Relaxed structures: P-3m1 Ta2C(0001) on P-6m2 InSe(0001)

7 cells of Ta2C(0001) on 4 of InSe(0001), with [41-50] along [11-20]; the film is strained by −1.9% and −1.9% in the plane and +1.4% along its normal. The learned potential PET-MAD placed the film on the substrate, for up to three pairs of terminations. DFT then relaxed up to 6 Å on each side of the interface, with the rest of the substrate held and the rest of the film rigid, and the same atoms of each slab alone.

The interface (21 C, 32 In, 32 Se and 42 Ta atoms), relaxed in r2SCAN+rVV10:
127
Lattice="8.0519 0 0 -4.026 6.9732 0 0 0 60.48" pbc="T T F"
Se 0.005 0.007 7.428
Se 4.031 0.007 7.428
Se -2.008 3.493 7.428
Se 2.018 3.493 7.428
In 0.005 2.331 8.7
In 4.031 2.331 8.7
In -2.008 5.817 8.7
In 2.018 5.817 8.7
In 0 2.324 11.489
In 4.026 2.324 11.489
In -2.013 5.811 11.489
In 2.013 5.811 11.489
Se 0 0 12.757
Se 4.026 0 12.757
Se -2.013 3.487 12.757
Se 2.013 3.487 12.757
Se 2.013 1.162 15.879
Se 6.039 1.162 15.879
Se 0 4.649 15.879
Se 4.026 4.649 15.879
In 0 0 17.147
In 4.026 0 17.147
In -2.013 3.487 17.147
In 2.013 3.487 17.147
In 0 0 19.935
In 4.026 0 19.935
In -2.013 3.487 19.935
In 2.013 3.487 19.935
Se 2.013 1.162 21.203
Se 6.039 1.162 21.203
Se 0 4.649 21.203
Se 4.026 4.649 21.203
Se 0 0 24.324
Se 4.026 0 24.324
Se -2.013 3.487 24.324
Se 2.013 3.487 24.324
In 0 2.324 25.592
In 4.026 2.324 25.592
In -2.013 5.811 25.592
In 2.013 5.811 25.592
In 0 2.324 28.38
In 4.026 2.324 28.38
In -2.013 5.811 28.38
In 2.013 5.811 28.38
Se 0 0 29.648
Se 4.026 0 29.648
Se -2.013 3.487 29.648
Se 2.013 3.487 29.648
Se 2.013 1.162 32.769
Se 6.039 1.162 32.769
Se 0 4.649 32.769
Se 4.026 4.649 32.769
In 2.002 3.482 34.131
In 6.019 3.477 34.096
In 0.004 6.964 34.064
In 4.011 6.954 34.079
In 1.885 0.586 36.302
In 2.041 6.219 36.287
In 4.105 2.756 36.374
In -0.163 4.091 36.416
Se 5.437 1.076 38.427
Se 0.604 1.976 38.502
Se 2.911 4.468 38.52
Se -1.964 5.508 38.512
Ta -1.142 2.211 40.43
Ta 1.193 0.265 40.478
Ta 1.749 3.243 40.481
Ta 4.617 4.262 40.478
Ta 2.291 6.225 40.495
Ta 4.048 1.244 40.571
Ta -0.549 5.221 40.589
C 4.038 5.897 41.733
C 5.755 0.914 41.78
C 0.578 1.896 41.762
C 3.474 2.9 41.778
C -1.691 3.888 41.761
C 1.185 4.893 41.793
C -1.135 6.881 41.789
Ta 7.492 0.567 43.014
Ta 2.31 1.573 43.035
Ta 5.201 2.581 43.033
Ta 0.024 3.554 43.029
Ta 2.904 4.563 43.033
Ta -2.294 5.551 43.027
Ta 0.593 6.55 43.054
Ta 1.169 0.243 45.485
Ta 4.044 1.239 45.485
Ta -1.132 2.236 45.485
Ta 1.744 3.232 45.485
Ta 4.619 4.228 45.485
Ta -0.557 5.224 45.485
Ta 2.319 6.22 45.485
C 5.77 0.908 46.763
C 0.594 1.905 46.763
C 3.469 2.901 46.763
C -1.707 3.897 46.763
C 1.169 4.893 46.763
C 4.045 5.889 46.763
C -1.132 6.885 46.763
Ta 7.496 0.577 48.04
Ta 2.32 1.573 48.04
Ta 5.196 2.569 48.04
Ta 0.02 3.565 48.04
Ta 2.895 4.561 48.04
Ta -2.281 5.558 48.04
Ta 0.595 6.554 48.04
Ta 1.167 0.246 50.47
Ta 4.042 1.242 50.47
Ta -1.134 2.239 50.47
Ta 1.742 3.235 50.47
Ta 4.617 4.231 50.47
Ta -0.559 5.227 50.47
Ta 2.317 6.223 50.47
C 5.768 0.911 51.753
C 0.592 1.907 51.753
C 3.467 2.903 51.753
C -1.709 3.9 51.753
C 1.167 4.896 51.753
C 4.043 5.892 51.753
C -1.134 6.888 51.753
Ta 7.494 0.577 53.045
Ta 2.317 1.573 53.045
Ta 5.193 2.57 53.045
Ta 0.017 3.566 53.045
Ta 2.892 4.562 53.045
Ta -2.284 5.558 53.045
Ta 0.592 6.554 53.045

The strained slab of P-3m1 Ta2C(0001) alone (21 C and 42 Ta atoms), relaxed in r2SCAN+rVV10:
63
Lattice="8.0519 0 0 -4.026 6.9732 0 0 0 25.6" pbc="T T F"
Ta 1.193 0.257 6.559
Ta 4.068 1.253 6.559
Ta -1.108 2.249 6.559
Ta 1.768 3.245 6.559
Ta 4.644 4.241 6.559
Ta -0.533 5.238 6.559
Ta 2.343 6.234 6.559
C 5.797 0.911 7.801
C 0.621 1.907 7.801
C 3.497 2.903 7.801
C -1.679 3.9 7.801
C 1.196 4.896 7.801
C 4.072 5.892 7.801
C -1.104 6.888 7.801
Ta 7.529 0.574 9.056
Ta 2.352 1.57 9.056
Ta 5.228 2.566 9.056
Ta 0.052 3.562 9.056
Ta 2.927 4.558 9.056
Ta -2.249 5.554 9.056
Ta 0.627 6.551 9.056
Ta 1.189 0.258 11.523
Ta 4.065 1.254 11.523
Ta -1.112 2.25 11.523
Ta 1.764 3.246 11.523
Ta 4.64 4.242 11.523
Ta -0.536 5.239 11.523
Ta 2.339 6.235 11.523
C 5.79 0.923 12.8
C 0.614 1.919 12.8
C 3.49 2.915 12.8
C -1.687 3.911 12.8
C 1.189 4.908 12.8
C 4.065 5.904 12.8
C -1.111 6.9 12.8
Ta 7.517 0.591 14.077
Ta 2.34 1.587 14.077
Ta 5.216 2.584 14.077
Ta 0.04 3.58 14.077
Ta 2.916 4.576 14.077
Ta -2.261 5.572 14.077
Ta 0.615 6.568 14.077
Ta 1.187 0.261 16.507
Ta 4.063 1.257 16.507
Ta -1.114 2.253 16.507
Ta 1.762 3.249 16.507
Ta 4.638 4.245 16.507
Ta -0.538 5.242 16.507
Ta 2.337 6.238 16.507
C 5.788 0.926 17.791
C 0.612 1.922 17.791
C 3.488 2.918 17.791
C -1.689 3.914 17.791
C 1.187 4.91 17.791
C 4.063 5.906 17.791
C -1.113 6.903 17.791
Ta 7.514 0.592 19.083
Ta 2.338 1.588 19.083
Ta 5.213 2.584 19.083
Ta 0.037 3.58 19.083
Ta 2.913 4.577 19.083
Ta -2.263 5.573 19.083
Ta 0.612 6.569 19.083
